Relaxed structures: P-62m Pd2Si(0001) on Fm-3m Au(111)

3 cells of Pd2Si(0001) on 16 of Au(111), with [01-10] along [10-1]; the film is strained by +3.9% and +3.9% in the plane and −7.4% along its normal. The learned potential PET-MAD placed the film on the substrate, for up to three pairs of terminations. DFT then relaxed up to 6 Å on each side of the interface, with the rest of the substrate held and the rest of the film rigid, and the same atoms of each slab alone.

The interface (80 Au, 72 Pd and 36 Si atoms), relaxed in r2SCAN+rVV10:
188
Lattice="11.6294 0 0 -5.8147 10.0714 0 0 0 38.4" pbc="T T F"
Au 0.001 1.676 7.681
Au 2.909 1.676 7.681
Au 5.816 1.676 7.681
Au 8.724 1.676 7.681
Au -1.452 4.194 7.681
Au 1.455 4.194 7.681
Au 4.362 4.194 7.681
Au 7.27 4.194 7.681
Au -2.906 6.712 7.681
Au 0.001 6.712 7.681
Au 2.909 6.712 7.681
Au 5.816 6.712 7.681
Au -4.359 9.229 7.681
Au -1.452 9.229 7.681
Au 1.455 9.229 7.681
Au 4.362 9.229 7.681
Au 1.454 2.514 10.109
Au 4.361 2.514 10.109
Au 7.269 2.514 10.109
Au 10.176 2.514 10.109
Au 0 5.032 10.109
Au 2.907 5.032 10.109
Au 5.815 5.032 10.109
Au 8.722 5.032 10.109
Au -1.454 7.55 10.109
Au 1.454 7.55 10.109
Au 4.361 7.55 10.109
Au 7.269 7.55 10.109
Au -2.907 10.067 10.109
Au 0 10.067 10.109
Au 2.908 10.067 10.109
Au 5.815 10.067 10.109
Au 1.454 0.839 12.48
Au 4.361 0.839 12.48
Au 7.268 0.839 12.48
Au 10.176 0.839 12.48
Au 0 3.357 12.48
Au 2.907 3.357 12.48
Au 5.815 3.357 12.48
Au 8.722 3.357 12.48
Au -1.454 5.875 12.48
Au 1.454 5.875 12.48
Au 4.361 5.875 12.48
Au 7.268 5.875 12.48
Au -2.907 8.393 12.48
Au 0 8.393 12.48
Au 2.907 8.393 12.48
Au 5.815 8.393 12.48
Au 5.802 1.684 14.748
Au 8.742 1.685 14.739
Au 1.457 9.21 14.741
Au 0.059 1.699 14.826
Au 2.868 1.699 14.845
Au -1.391 4.22 14.849
Au 4.325 4.221 14.842
Au 7.283 4.207 14.82
Au 2.921 6.654 14.826
Au -1.454 9.215 14.824
Au 4.388 9.216 14.805
Au 0.012 6.649 14.851
Au -2.878 6.698 14.86
Au 5.826 6.702 14.864
Au -4.343 9.231 14.864
Au 1.471 4.189 15.17
Au 5.869 0.015 17.101
Au 8.702 0.011 17.076
Au 4.387 2.507 17.072
Au 7.282 2.462 17.093
Au 10.174 2.479 17.053
Au 1.49 7.57 17.057
Au -4.307 7.53 17.21
Au 4.352 7.607 17.23
Au 5.758 10.052 17.227
Au 2.997 0.003 17.259
Au 8.694 4.934 17.263
Au 5.857 4.962 17.253
Au -1.377 7.623 17.267
Au 1.446 2.372 17.642
Au -0.119 5.097 17.616
Au 3.028 5.109 17.656
Si 7.252 0.845 19.125
Si 1.41 4.207 19.387
Pd 1.422 0.05 19.535
Pd 7.236 3.628 19.493
Pd -2.189 6.291 19.534
Pd 5.018 6.277 19.536
Pd -0.989 9.52 19.495
Pd 3.831 9.532 19.492
Pd -0.802 2.936 19.561
Pd 3.628 2.924 19.554
Pd 1.396 6.763 19.561
Si 7.222 7.566 19.556
Pd 5.734 1.711 20.892
Pd 8.732 1.714 20.912
Pd 1.421 9.191 20.908
Si 3.373 0.846 20.991
Si 11.088 0.854 20.988
Si 5.302 4.19 20.989
Si 9.153 4.193 20.997
Si -0.52 7.583 21
Si 3.337 7.578 20.982
Pd 1.417 2.391 21.099
Pd -0.169 5.117 21.115
Pd 2.984 5.112 21.094
Pd 7.23 5.761 21.164
Pd -2.843 8.465 21.166
Pd 5.662 8.467 21.163
Si 7.229 0.848 22.63
Pd -0.899 2.854 22.625
Pd 3.741 2.867 22.616
Pd 7.226 3.43 22.644
Pd 1.426 6.886 22.622
Pd -0.819 9.627 22.642
Pd 1.414 0.137 22.698
Si 1.416 4.205 22.667
Pd -2.113 6.243 22.7
Pd 4.939 6.236 22.696
Si 7.225 7.563 22.721
Pd 3.654 9.628 22.651
Si 3.351 0.849 24.277
Si 11.105 0.85 24.274
Pd 5.662 1.751 24.275
Pd 8.791 1.753 24.275
Pd 1.415 2.401 24.276
Si 5.29 4.207 24.274
Si 9.166 4.206 24.277
Pd -0.152 5.108 24.275
Pd 2.976 5.11 24.275
Pd 7.229 5.758 24.276
Si -0.524 7.564 24.274
Si 3.351 7.563 24.277
Pd -2.838 8.467 24.275
Pd 5.662 8.465 24.275
Pd 1.415 9.115 24.276
Pd 1.408 0.123 25.892
Si 7.228 0.85 25.892
Pd -0.862 2.884 25.893
Pd 3.694 2.896 25.893
Pd 7.222 3.481 25.892
Si 1.413 4.207 25.892
Pd 4.953 6.241 25.893
Pd -2.121 6.253 25.893
Pd 1.408 6.838 25.892
Si 7.228 7.564 25.892
Pd -0.862 9.598 25.893
Pd 3.694 9.61 25.893
Si 11.102 0.849 27.445
Si 3.35 0.851 27.441
Si 5.287 4.206 27.445
Si 9.164 4.208 27.441
Si -0.527 7.563 27.445
Si 3.35 7.565 27.441
Pd 5.666 1.748 27.506
Pd 8.786 1.753 27.508
Pd 1.414 2.407 27.506
Pd -0.148 5.105 27.506
Pd 2.971 5.11 27.508
Pd 7.229 5.764 27.506
Pd -2.844 8.467 27.508
Pd 5.666 8.462 27.506
Pd 1.414 9.121 27.506
Pd 1.41 0.061 29.094
Pd -0.811 2.921 29.095
Pd 3.635 2.921 29.093
Pd 7.224 3.418 29.094
Pd -2.18 6.278 29.093
Pd 5.004 6.278 29.095
Pd 1.41 6.775 29.094
Pd -0.811 9.635 29.095
Pd 3.635 9.635 29.093
Si 7.228 0.849 29.271
Si 1.413 4.206 29.271
Si 7.228 7.563 29.271
Si 3.35 0.847 30.394
Si 11.1 0.847 30.395
Si 5.285 4.204 30.395
Si 9.165 4.204 30.394
Si -0.53 7.561 30.395
Si 3.35 7.561 30.394
Pd 5.549 1.815 30.688
Pd 8.902 1.817 30.69
Pd 1.412 2.266 30.692
Pd -0.266 5.172 30.688
Pd 3.088 5.174 30.69
Pd 7.227 5.623 30.692
Pd -2.727 8.531 30.69
Pd 5.549 8.529 30.688
Pd 1.412 8.98 30.692

The strained slab of P-62m Pd2Si(0001) alone (72 Pd and 36 Si atoms), relaxed in r2SCAN+rVV10:
108
Lattice="11.6294 0 0 -5.8147 10.0714 0 0 0 25.6" pbc="T T F"
Si 7.214 0.854 7.189
Pd -0.763 2.958 7.242
Pd 3.564 2.964 7.246
Pd 7.213 3.351 7.241
Si 1.399 4.211 7.189
Pd -2.251 6.322 7.246
Pd 5.052 6.315 7.242
Pd 1.398 6.708 7.241
Si 7.214 7.568 7.189
Pd -0.763 9.672 7.242
Pd 3.564 9.679 7.246
Pd -4.416 10.066 7.241
Si 3.337 0.852 8.544
Si 9.152 4.209 8.544
Si 3.337 7.566 8.544
Si 11.092 0.854 8.55
Si 5.277 4.211 8.55
Si -0.538 7.569 8.55
Pd 5.586 1.791 8.766
Pd 8.839 1.792 8.767
Pd 1.403 2.333 8.765
Pd -0.229 5.149 8.766
Pd 3.025 5.15 8.767
Pd 7.218 5.69 8.765
Pd -2.79 8.507 8.767
Pd 5.586 8.506 8.766
Pd 1.403 9.047 8.765
Si 7.216 0.851 10.326
Si 1.401 4.208 10.326
Si 7.216 7.565 10.326
Pd 1.405 0.101 10.417
Pd -0.85 2.896 10.416
Pd 3.657 2.908 10.413
Pd 7.219 3.458 10.417
Pd -2.158 6.265 10.413
Pd 4.965 6.253 10.416
Pd 1.404 6.815 10.417
Pd -0.85 9.61 10.416
Pd 3.657 9.623 10.413
Si 3.34 0.851 11.974
Si 11.094 0.852 11.971
Pd 5.651 1.753 11.972
Pd 8.78 1.755 11.972
Pd 1.404 2.403 11.973
Si 5.279 4.209 11.971
Si 9.155 4.208 11.974
Pd -0.163 5.11 11.972
Pd 2.965 5.112 11.972
Pd 7.218 5.76 11.973
Si -0.536 7.566 11.971
Si 3.34 7.565 11.974
Pd -2.85 8.47 11.972
Pd 5.651 8.467 11.972
Pd 1.404 9.117 11.973
Pd 1.396 0.126 13.589
Si 7.216 0.852 13.589
Pd -0.873 2.886 13.59
Pd 3.683 2.898 13.59
Pd 7.211 3.483 13.589
Si 1.402 4.21 13.589
Pd 4.942 6.243 13.59
Pd -2.132 6.255 13.59
Pd 1.396 6.84 13.589
Si 7.216 7.567 13.589
Pd -0.873 9.6 13.59
Pd 3.683 9.612 13.59
Si 3.338 0.853 15.138
Si 11.091 0.851 15.142
Si 5.276 4.208 15.142
Si 9.153 4.21 15.138
Si -0.538 7.565 15.142
Si 3.338 7.567 15.138
Pd 5.655 1.75 15.203
Pd 8.774 1.755 15.205
Pd 1.403 2.409 15.203
Pd -0.16 5.107 15.203
Pd 2.96 5.112 15.205
Pd 7.217 5.766 15.203
Pd -2.855 8.469 15.205
Pd 5.655 8.464 15.203
Pd 1.403 9.123 15.203
Pd 1.399 0.063 16.791
Pd -0.822 2.923 16.792
Pd 3.624 2.923 16.79
Pd 7.213 3.42 16.791
Pd -2.191 6.28 16.79
Pd 4.993 6.28 16.792
Pd 1.399 6.777 16.791
Pd -0.822 9.637 16.792
Pd 3.624 9.637 16.79
Si 7.217 0.851 16.968
Si 1.402 4.208 16.968
Si 7.217 7.565 16.968
Si 3.339 0.849 18.091
Si 11.088 0.849 18.093
Si 5.274 4.206 18.093
Si 9.154 4.206 18.091
Si -0.541 7.563 18.093
Si 3.339 7.563 18.091
Pd 5.538 1.817 18.385
Pd 8.891 1.819 18.387
Pd 1.401 2.268 18.39
Pd -0.277 5.174 18.385
Pd 3.076 5.176 18.387
Pd 7.216 5.625 18.39
Pd -2.738 8.534 18.387
Pd 5.538 8.531 18.385
Pd 1.401 8.982 18.39

The interface (80 Au, 72 Pd and 36 Si atoms), relaxed in r2SCAN+rVV10:
188
Lattice="11.6294 0 0 -5.8147 10.0714 0 0 0 38.4" pbc="T T F"
Au 0.001 1.676 7.667
Au 2.909 1.676 7.667
Au 5.816 1.676 7.667
Au 8.724 1.676 7.667
Au -1.452 4.194 7.667
Au 1.455 4.194 7.667
Au 4.362 4.194 7.667
Au 7.27 4.194 7.667
Au -2.906 6.712 7.667
Au 0.001 6.712 7.667
Au 2.909 6.712 7.667
Au 5.816 6.712 7.667
Au -4.359 9.229 7.667
Au -1.452 9.229 7.667
Au 1.455 9.229 7.667
Au 4.362 9.229 7.667
Au 1.454 2.514 10.095
Au 4.361 2.514 10.095
Au 7.269 2.514 10.095
Au 10.176 2.514 10.095
Au 0 5.032 10.095
Au 2.907 5.032 10.095
Au 5.815 5.032 10.095
Au 8.722 5.032 10.095
Au -1.454 7.55 10.095
Au 1.454 7.55 10.095
Au 4.361 7.55 10.095
Au 7.269 7.55 10.095
Au -2.907 10.067 10.095
Au 0 10.067 10.095
Au 2.908 10.067 10.095
Au 5.815 10.067 10.095
Au 1.454 0.839 12.466
Au 4.361 0.839 12.466
Au 7.268 0.839 12.466
Au 10.176 0.839 12.466
Au 0 3.357 12.466
Au 2.907 3.357 12.466
Au 5.815 3.357 12.466
Au 8.722 3.357 12.466
Au -1.454 5.875 12.466
Au 1.454 5.875 12.466
Au 4.361 5.875 12.466
Au 7.268 5.875 12.466
Au -2.907 8.393 12.466
Au 0 8.393 12.466
Au 2.907 8.393 12.466
Au 5.815 8.393 12.466
Au -1.436 4.202 14.666
Au 0.052 1.627 14.765
Au 8.709 1.623 14.76
Au 2.933 1.672 14.831
Au 5.815 1.667 14.816
Au 1.532 4.203 14.775
Au 7.22 4.206 14.763
Au -2.915 6.77 14.783
Au 0.046 6.769 14.793
Au -1.435 9.234 14.85
Au 4.373 4.243 14.884
Au 2.932 6.725 14.926
Au 5.814 6.728 14.913
Au -4.369 9.214 14.889
Au 1.496 9.21 14.894
Au 4.375 9.216 14.9
Au -1.432 2.559 16.944
Au -2.85 5.002 16.962
Au -0.024 5 16.971
Au 7.331 2.564 17.121
Au 5.826 0.029 17.244
Au 4.39 2.534 17.221
Au 1.43 2.56 17.16
Au -1.44 7.48 17.221
Au 2.943 0.018 17.253
Au 0.033 0.108 17.307
Au 8.731 0.12 17.315
Au 5.916 5.007 17.344
Au -4.259 7.517 17.342
Au 4.387 7.597 17.318
Au 2.859 5.009 17.351
Au 1.384 7.52 17.364
Pd 6.014 1.857 19.449
Pd 2.805 1.854 19.456
Pd 4.401 5.832 19.517
Pd 2.831 8.544 19.514
Pd 5.968 8.543 19.512
Pd -1.405 9.143 19.474
Pd 10.23 2.412 19.58
Pd 0.237 5.25 19.589
Pd 8.581 5.254 19.585
Si 0.54 0.919 19.667
Si 8.285 0.922 19.688
Si 2.485 4.282 19.725
Si 6.33 4.293 19.728
Si -3.358 7.672 19.711
Si 0.539 7.668 19.739
Si 4.411 0.939 21.012
Si -1.408 4.3 21.031
Pd 0.872 2.973 21.141
Pd 7.942 2.971 21.122
Pd 4.411 3.54 21.123
Si 4.405 7.649 21.104
Pd -3.678 9.709 21.117
Pd 0.859 9.72 21.131
Pd 10.222 0.165 21.157
Pd 2.175 6.357 21.185
Pd 6.639 6.362 21.183
Pd -1.412 6.928 21.151
Pd 2.863 1.826 22.744
Pd 5.95 1.837 22.743
Pd -1.412 2.505 22.728
Pd -2.961 5.182 22.738
Pd 0.141 5.192 22.735
Pd -1.411 9.231 22.738
Si 0.527 0.945 22.83
Si 8.278 0.949 22.826
Si 2.462 4.29 22.833
Si 6.345 4.289 22.841
Pd 4.407 5.836 22.766
Si -3.344 7.658 22.828
Si 0.518 7.655 22.836
Pd 2.839 8.56 22.765
Pd 5.971 8.567 22.762
Pd 10.215 0.212 24.383
Si 4.406 0.939 24.383
Pd 0.872 2.984 24.384
Pd 7.946 2.973 24.384
Pd 4.4 3.569 24.383
Si -1.409 4.296 24.383
Pd 2.131 6.33 24.384
Pd 6.687 6.342 24.384
Pd -1.414 6.927 24.383
Si 4.406 7.653 24.383
Pd -3.684 9.687 24.384
Pd 0.872 9.699 24.384
Si 0.529 0.938 26.002
Si 8.283 0.939 25.999
Pd 2.841 1.84 26
Pd 5.969 1.842 26
Pd -1.407 2.49 26.001
Si 2.469 4.296 25.999
Si 6.344 4.295 26.002
Pd -2.974 5.197 26
Pd 0.154 5.199 26
Pd 4.408 5.847 26.001
Si -3.346 7.653 25.999
Si 0.529 7.652 26.002
Pd 2.841 8.554 26
Pd 5.969 8.556 26
Pd -1.407 9.204 26.001
Pd 10.215 0.194 27.574
Si 4.406 0.939 27.624
Pd 0.853 2.991 27.574
Pd 7.962 2.983 27.573
Pd 4.4 3.551 27.574
Si -1.408 4.296 27.624
Pd 2.147 6.34 27.573
Pd 6.668 6.348 27.574
Pd -1.415 6.908 27.574
Si 4.406 7.653 27.624
Pd -3.667 9.697 27.573
Pd 0.853 9.706 27.574
Pd 2.779 1.874 29.18
Pd 6.03 1.881 29.182
Pd 10.223 2.419 29.184
Pd 0.215 5.238 29.182
Pd 8.593 5.231 29.18
Pd 4.409 5.776 29.184
Pd 2.778 8.588 29.18
Pd 6.03 8.595 29.182
Pd -1.406 9.133 29.184
Si 0.528 0.939 29.395
Si 8.282 0.939 29.386
Si 2.467 4.296 29.386
Si 6.343 4.296 29.395
Si -3.347 7.653 29.386
Si 0.528 7.653 29.395
Pd 10.215 0.072 30.709
Pd 8.064 3.047 30.701
Pd 0.752 3.054 30.703
Pd 4.4 3.429 30.709
Pd 2.249 6.404 30.701
Pd 6.567 6.412 30.703
Pd -1.415 6.786 30.709
Pd -3.565 9.761 30.701
Pd 0.752 9.769 30.703
Si 4.406 0.94 30.762
Si -1.409 4.298 30.762
Si 4.406 7.655 30.762

The strained slab of P-62m Pd2Si(0001) alone (72 Pd and 36 Si atoms), relaxed in r2SCAN+rVV10:
108
Lattice="11.6294 0 0 -5.8147 10.0714 0 0 0 25.6" pbc="T T F"
Pd 2.722 1.925 7.178
Pd 6.085 1.928 7.175
Pd 10.217 2.369 7.174
Pd 0.271 5.285 7.175
Pd 8.536 5.282 7.179
Pd 4.403 5.726 7.174
Pd 2.721 8.639 7.18
Pd 6.086 8.642 7.175
Pd -1.412 9.083 7.176
Si 0.528 0.955 7.517
Si 8.28 0.954 7.513
Si 2.465 4.311 7.512
Si 6.343 4.312 7.518
Si -3.349 7.668 7.514
Si 0.528 7.669 7.52
Si 4.407 0.953 8.589
Si -1.408 4.309 8.59
Si 4.407 7.666 8.589
Pd 10.218 0.16 8.746
Pd 0.806 3.033 8.749
Pd 8.001 3.029 8.746
Pd 4.403 3.517 8.746
Pd 2.187 6.385 8.746
Pd 6.621 6.39 8.749
Pd -1.412 6.873 8.747
Pd -3.629 9.744 8.747
Pd 0.807 9.748 8.75
Pd 2.853 1.848 10.362
Pd 5.957 1.856 10.362
Pd -1.41 2.516 10.362
Pd -2.962 5.204 10.362
Pd 0.142 5.212 10.362
Pd 4.405 5.874 10.362
Pd 2.853 8.562 10.362
Pd 5.957 8.569 10.362
Pd -1.41 9.231 10.362
Si 0.528 0.956 10.467
Si 8.279 0.954 10.461
Si 2.465 4.311 10.461
Si 6.342 4.313 10.468
Si -3.35 7.668 10.461
Si 0.528 7.67 10.467
Pd 10.215 0.228 12.013
Si 4.406 0.954 12.013
Pd 0.872 3 12.014
Pd 7.946 2.988 12.014
Pd 4.4 3.585 12.013
Si -1.409 4.311 12.013
Pd 2.131 6.345 12.014
Pd 6.687 6.357 12.014
Pd -1.414 6.942 12.013
Si 4.406 7.669 12.013
Pd -3.684 9.702 12.014
Pd 0.872 9.714 12.014
Si 0.529 0.953 13.632
Si 8.283 0.954 13.629
Pd 2.841 1.855 13.63
Pd 5.969 1.857 13.63
Pd -1.407 2.505 13.631
Si 2.469 4.311 13.629
Si 6.344 4.31 13.632
Pd -2.974 5.212 13.63
Pd 0.154 5.214 13.63
Pd 4.408 5.862 13.631
Si -3.346 7.668 13.629
Si 0.529 7.667 13.632
Pd 2.841 8.569 13.63
Pd 5.969 8.572 13.63
Pd -1.407 9.219 13.631
Pd 10.215 0.209 15.204
Pd 0.853 3.007 15.204
Pd 7.962 2.998 15.203
Pd 4.4 3.566 15.204
Pd 2.147 6.355 15.203
Pd 6.668 6.364 15.204
Pd -1.415 6.923 15.204
Pd -3.667 9.713 15.203
Pd 0.853 9.721 15.204
Si 4.407 0.954 15.254
Si -1.408 4.311 15.254
Si 4.406 7.668 15.254
Pd 2.779 1.889 16.81
Pd 6.03 1.896 16.812
Pd -1.406 2.434 16.814
Pd 8.593 5.246 16.81
Pd 0.215 5.253 16.812
Pd 4.409 5.791 16.814
Pd 2.779 8.603 16.81
Pd 6.03 8.611 16.812
Pd -1.406 9.148 16.814
Si 0.528 0.954 17.024
Si 8.282 0.954 17.016
Si 2.468 4.311 17.016
Si 6.343 4.311 17.024
Si -3.347 7.668 17.016
Si 0.528 7.669 17.024
Pd 10.215 0.087 18.339
Pd 0.752 3.07 18.333
Pd 8.064 3.062 18.331
Pd 4.4 3.444 18.339
Pd 2.249 6.419 18.331
Pd 6.567 6.427 18.333
Pd -1.414 6.801 18.339
Pd -3.565 9.776 18.331
Pd 0.752 9.784 18.333
Si 4.406 0.956 18.392
Si -1.409 4.313 18.392
Si 4.406 7.67 18.392
